Relaxed structures: C2/c Ta2O5(110) on Fm-3m KBr(100)

3 cells of Ta2O5(110) on 5 of KBr(100), with [1-10] along [001]; the film is strained by +2.0% and −4.5% in the plane and +1.9% along its normal. The learned potential PET-MAD placed the film on the substrate, for up to three pairs of terminations. DFT then relaxed up to 6 Å on each side of the interface, with the rest of the substrate held and the rest of the film rigid, and the same atoms of each slab alone.

The interface (30 Br, 30 K, 120 O and 48 Ta atoms), relaxed in r2SCAN+rVV10:
228
Lattice="4.6282 4.6282 0 -13.8845 9.2563 0 0 0 50.4" pbc="T T F"
K -2.313 2.314 7.095
K 2.315 2.314 7.095
Br -4.628 4.626 7.079
Br 0 4.626 7.079
Br 4.628 4.626 7.079
K -6.941 6.942 7.095
K -2.313 6.942 7.095
Br -9.256 9.254 7.079
Br -4.628 9.254 7.079
K -6.941 11.57 7.095
K -4.617 4.636 10.349
K 0.012 4.636 10.349
K -13.873 9.264 10.349
K -9.245 9.264 10.349
K -4.617 9.264 10.349
Br -2.319 2.313 10.36
Br 2.309 2.313 10.36
Br -6.947 6.941 10.36
Br -2.319 6.941 10.36
Br -6.947 11.569 10.36
Br 0 0 13.63
K -2.314 2.314 13.63
K 2.314 2.314 13.63
Br -4.628 4.628 13.63
Br 0 4.628 13.63
K -6.942 6.942 13.63
K -2.314 6.942 13.63
Br -9.256 9.256 13.63
Br -4.628 9.256 13.63
K -6.942 11.57 13.63
K 0 0 16.902
Br -2.314 2.314 16.902
Br 2.314 2.314 16.902
K -4.628 4.628 16.902
K 0 4.628 16.902
Br -6.942 6.942 16.902
Br -2.314 6.942 16.902
K -9.256 9.256 16.902
K -4.628 9.256 16.902
Br -6.942 11.57 16.902
Br -4.627 4.642 20.126
K -2.285 6.928 20.101
K -6.945 6.957 20.13
K -7.016 11.457 20.148
K -2.377 2.253 20.187
K 2.397 2.485 20.166
Br -0.07 4.556 20.233
Br -13.716 9.344 20.235
Br -4.616 9.26 20.212
Br -9.405 9.208 20.264
Br -6.839 6.911 23.231
Br -2.642 2.148 23.309
K -4.548 4.704 23.443
Br -2.245 7.024 23.367
Br -7.37 10.965 23.44
K 0.423 0.754 23.527
Br 2.861 3.059 23.48
K -9.549 8.676 23.637
K -4.499 9.3 23.573
K -0.529 4.355 24.162
O -5.55 3.837 25.711
O 3.742 5.218 25.717
O -10.107 6.9 25.687
O 1.177 2.379 25.806
O -3.342 5.543 25.808
O -8.016 8.759 25.803
Ta 2.364 3.879 26.032
Ta -2.3 7.138 26.06
Ta -6.995 10.338 26.072
O 1.091 5.025 26.614
O -1.019 3.493 26.731
O -3.557 8.272 26.671
O -10.246 9.729 26.748
O -5.609 6.631 26.755
O -8.19 11.443 26.806
Ta -0.14 1.682 27.111
Ta -4.695 4.853 27.101
Ta -9.306 7.933 27.109
O -1.276 6.321 27.368
O -5.969 9.466 27.371
O -10.645 12.48 27.497
O -3.751 3.462 27.921
O -8.338 6.562 27.899
O -13.014 9.6 27.938
Ta -0.434 4.723 28.044
Ta -5.1 7.894 28.035
Ta -9.718 10.905 28.117
O -1.594 1.625 28.407
O -6.174 4.74 28.406
O -10.793 7.826 28.392
O 0.666 3.048 28.628
O -3.917 6.193 28.615
O -8.552 9.257 28.628
O -1.822 4.39 29.316
O -6.449 7.492 29.332
Ta -2.863 2.521 29.442
Ta -7.454 5.608 29.436
O 0.574 5.738 29.406
Ta -12.102 8.669 29.442
O -4.046 8.854 29.408
O -11.093 10.539 29.371
O -8.679 11.901 29.475
O -1.834 7.127 30.348
O -6.462 10.212 30.348
Ta 1.484 2.673 30.389
O 2.784 4.034 30.353
Ta -3.136 5.769 30.375
Ta -7.757 8.844 30.4
O 0.54 0.833 30.529
O -4.088 3.933 30.525
O -8.715 7.016 30.52
O -1.924 2.19 31.186
O -6.552 5.275 31.186
O -11.18 8.361 31.186
O 0.268 3.552 31.446
O -4.36 6.637 31.446
O -8.988 9.723 31.446
Ta 3.728 4.92 31.753
Ta -0.9 8.006 31.753
Ta -5.529 11.091 31.753
O -2.159 4.935 31.913
O -6.787 8.021 31.913
O -11.416 11.106 31.913
O -0.023 6.591 32.495
O -4.652 9.677 32.495
O -9.28 12.762 32.495
Ta -1.287 3.52 32.658
Ta -5.915 6.605 32.658
Ta -10.543 9.691 32.658
O 2.176 4.889 32.97
O -2.452 7.974 32.97
O -7.08 11.06 32.97
O -0.261 1.62 33.226
O -4.889 4.705 33.226
O -9.517 7.791 33.226
O -2.717 2.948 33.888
O -7.345 6.033 33.888
O -11.973 9.119 33.888
O -0.325 4.373 34.069
Ta 0.97 5.747 34.058
O -4.954 7.458 34.069
Ta -3.658 8.833 34.058
O -9.582 10.544 34.069
Ta -8.286 11.918 34.058
Ta 0.599 1.237 34.948
O 1.899 2.606 34.933
Ta -4.029 4.322 34.948
O -2.73 5.692 34.933
Ta -8.657 7.408 34.948
O -7.358 8.777 34.933
O -0.338 7.119 35.119
O -4.966 10.204 35.119
O -9.595 13.29 35.119
O 1.833 5.36 35.779
O -2.795 8.446 35.779
O -7.423 11.531 35.779
O -0.603 2.094 36.04
O -5.231 5.18 36.04
O -9.859 8.265 36.04
Ta 2.857 3.463 36.346
Ta -1.772 6.548 36.346
Ta -6.4 9.634 36.346
O -3.03 3.478 36.506
O -7.659 6.563 36.506
O -12.287 9.649 36.506
O -0.895 5.134 37.089
O -5.523 8.219 37.089
O -10.151 11.305 37.089
Ta -2.158 2.063 37.252
Ta -6.786 5.148 37.252
Ta -11.414 8.233 37.252
O 1.305 3.431 37.564
O -3.323 6.517 37.564
O -7.952 9.602 37.564
O 3.496 4.791 37.82
O -1.132 7.876 37.82
O -5.76 10.962 37.82
O 1.036 6.15 38.502
O -3.593 9.235 38.502
O -8.221 12.321 38.502
O -1.208 2.954 38.625
Ta 0.087 4.323 38.603
O -5.836 6.04 38.625
Ta -4.541 7.409 38.603
O -10.464 9.125 38.625
Ta -9.169 10.494 38.603
O 0.943 1.221 39.51
O -3.685 4.306 39.51
O -8.313 7.392 39.51
Ta 4.364 4.461 39.606
O -1.248 5.695 39.608
Ta -0.265 7.546 39.606
O -5.877 8.78 39.608
Ta -4.893 10.632 39.606
O -10.505 11.866 39.608
O 0.844 3.877 40.389
O -3.784 6.962 40.389
O -8.412 10.048 40.389
O 3.083 5.333 40.665
O -1.546 8.418 40.665
O -6.174 11.504 40.665
Ta 2.007 2.19 40.871
Ta -2.621 5.276 40.871
Ta -7.249 8.361 40.871
O 0.627 6.534 41.136
O -4.001 9.619 41.136
O -8.629 12.705 41.136
O -1.739 3.614 41.284
O -6.367 6.7 41.284
O -10.995 9.785 41.284
Ta 1.589 5.167 41.98
Ta -3.039 8.252 41.98
Ta -7.667 11.338 41.98
O 0.531 1.648 42.163
O 2.513 3.395 42.221
O -4.097 4.734 42.163
O -2.115 6.481 42.221
O -8.725 7.819 42.163
O -6.744 9.566 42.221
Ta -0.781 2.809 42.612
Ta -5.409 5.895 42.612
Ta -10.037 8.98 42.612
O 0.18 4.322 43.183
O -4.448 7.407 43.183
O -9.076 10.493 43.183
O -2.127 1.658 43.317
O -6.755 4.743 43.317
O -11.383 7.829 43.317

The strained slab of C2/c Ta2O5(110) alone (120 O and 48 Ta atoms), relaxed in r2SCAN+rVV10:
168
Lattice="4.6282 4.6282 0 -13.8845 9.2563 0 0 0 30.72" pbc="T T F"
O -0.95 0.688 6.552
O -5.578 3.773 6.552
O -10.206 6.859 6.552
O 1.368 2.651 6.678
O -3.26 5.736 6.678
O -7.888 8.822 6.678
Ta 2.334 4.162 7.256
Ta -2.294 7.247 7.256
Ta -6.922 10.333 7.256
O -0.958 3.594 7.629
O -5.586 6.68 7.629
O -10.214 9.765 7.629
O 1.028 5.33 7.701
O -3.601 8.415 7.701
O -8.229 11.501 7.701
Ta -0.035 1.814 7.87
Ta -4.663 4.9 7.87
Ta -9.291 7.985 7.87
O 3.301 3.364 8.586
O -1.327 6.45 8.586
O -5.955 9.535 8.586
O -3.713 3.538 8.737
O -8.341 6.623 8.737
O -12.969 9.708 8.737
Ta -0.444 4.786 8.991
Ta -5.072 7.872 8.991
Ta -9.7 10.957 8.991
O -1.531 1.665 9.192
O -6.159 4.75 9.192
O -10.787 7.835 9.192
O 0.721 3.107 9.461
O -3.907 6.192 9.461
O -8.535 9.278 9.461
Ta -2.817 2.528 10.264
O -1.821 4.377 10.252
Ta -7.445 5.614 10.264
O -6.449 7.462 10.252
Ta -12.074 8.699 10.264
O -11.077 10.548 10.252
O 0.623 5.75 10.356
O -4.005 8.836 10.357
O -8.633 11.921 10.357
O 2.775 4.034 11.223
O -1.853 7.119 11.223
O -6.481 10.204 11.223
Ta 1.482 2.666 11.253
Ta -3.146 5.751 11.253
Ta -7.774 8.837 11.253
O 0.526 0.84 11.36
O -4.102 3.925 11.36
O -8.731 7.011 11.36
O -1.932 2.191 12.039
O -6.56 5.276 12.039
O -11.188 8.361 12.039
O 0.261 3.553 12.3
O -4.368 6.638 12.3
O -8.996 9.724 12.3
Ta 3.72 4.921 12.606
Ta -0.908 8.007 12.606
Ta -5.536 11.092 12.606
O -2.167 4.936 12.766
O -6.795 8.022 12.766
O -11.423 11.107 12.766
O -0.031 6.592 13.349
O -4.659 9.678 13.349
O -9.287 12.763 13.349
Ta -1.294 3.521 13.512
Ta -5.922 6.606 13.512
Ta -10.551 9.692 13.512
O 2.168 4.89 13.824
O -2.46 7.975 13.824
O -7.088 11.061 13.824
O -0.268 1.621 14.08
O -4.896 4.706 14.08
O -9.525 7.792 14.08
O -2.725 2.949 14.741
O -7.353 6.034 14.741
O -11.981 9.12 14.741
O -0.333 4.374 14.923
Ta 0.963 5.748 14.911
O -4.961 7.459 14.923
Ta -3.665 8.834 14.911
O -9.589 10.545 14.923
Ta -8.294 11.919 14.911
Ta 0.592 1.238 15.802
O 1.891 2.607 15.787
Ta -4.036 4.323 15.802
O -2.737 5.693 15.787
Ta -8.665 7.409 15.802
O -7.366 8.778 15.787
O -0.346 7.12 15.973
O -4.974 10.205 15.973
O -9.602 13.29 15.973
O 1.825 5.361 16.633
O -2.803 8.447 16.633
O -7.431 11.532 16.633
O -0.611 2.095 16.893
O -5.239 5.181 16.893
O -9.867 8.266 16.893
Ta 2.849 3.464 17.2
Ta -1.779 6.549 17.2
Ta -6.407 9.635 17.2
O -3.038 3.479 17.36
O -7.666 6.564 17.36
O -12.294 9.65 17.36
O -0.902 5.135 17.942
O -5.53 8.22 17.942
O -10.159 11.306 17.942
Ta -2.166 2.063 18.105
Ta -6.794 5.149 18.105
Ta -11.422 8.234 18.105
O 1.297 3.432 18.417
O -3.331 6.518 18.417
O -7.959 9.603 18.417
O 3.489 4.792 18.673
O -1.139 7.877 18.673
O -5.768 10.962 18.673
O 1.028 6.151 19.356
O -3.6 9.236 19.356
O -8.228 12.322 19.356
O -1.216 2.955 19.478
Ta 0.08 4.324 19.457
O -5.844 6.041 19.478
Ta -4.548 7.41 19.457
O -10.472 9.126 19.478
Ta -9.177 10.495 19.457
O 0.935 1.222 20.364
O -3.693 4.307 20.364
O -8.321 7.393 20.364
Ta 4.356 4.462 20.46
O -1.256 5.696 20.462
Ta -0.272 7.547 20.46
O -5.884 8.781 20.462
Ta -4.9 10.633 20.46
O -10.512 11.867 20.462
O 0.836 3.878 21.243
O -3.792 6.963 21.243
O -8.42 10.049 21.243
O 3.075 5.334 21.519
O -1.553 8.419 21.519
O -6.181 11.505 21.519
Ta 1.999 2.191 21.724
Ta -2.629 5.276 21.724
Ta -7.257 8.362 21.724
O 0.62 6.535 21.99
O -4.008 9.62 21.99
O -8.637 12.706 21.99
O -1.746 3.615 22.138
O -6.374 6.701 22.138
O -11.003 9.786 22.138
Ta 1.582 5.168 22.834
Ta -3.047 8.253 22.834
Ta -7.675 11.339 22.834
O 0.523 1.649 23.017
O -4.105 4.735 23.017
O -8.733 7.82 23.017
O 2.505 3.396 23.075
O -2.123 6.482 23.075
O -6.751 9.567 23.075
Ta -0.788 2.81 23.465
Ta -5.417 5.895 23.465
Ta -10.045 8.981 23.465
O 0.172 4.323 24.036
O -4.456 7.408 24.036
O -9.084 10.494 24.036
O -2.134 1.659 24.171
O -6.763 4.744 24.171
O -11.391 7.829 24.171
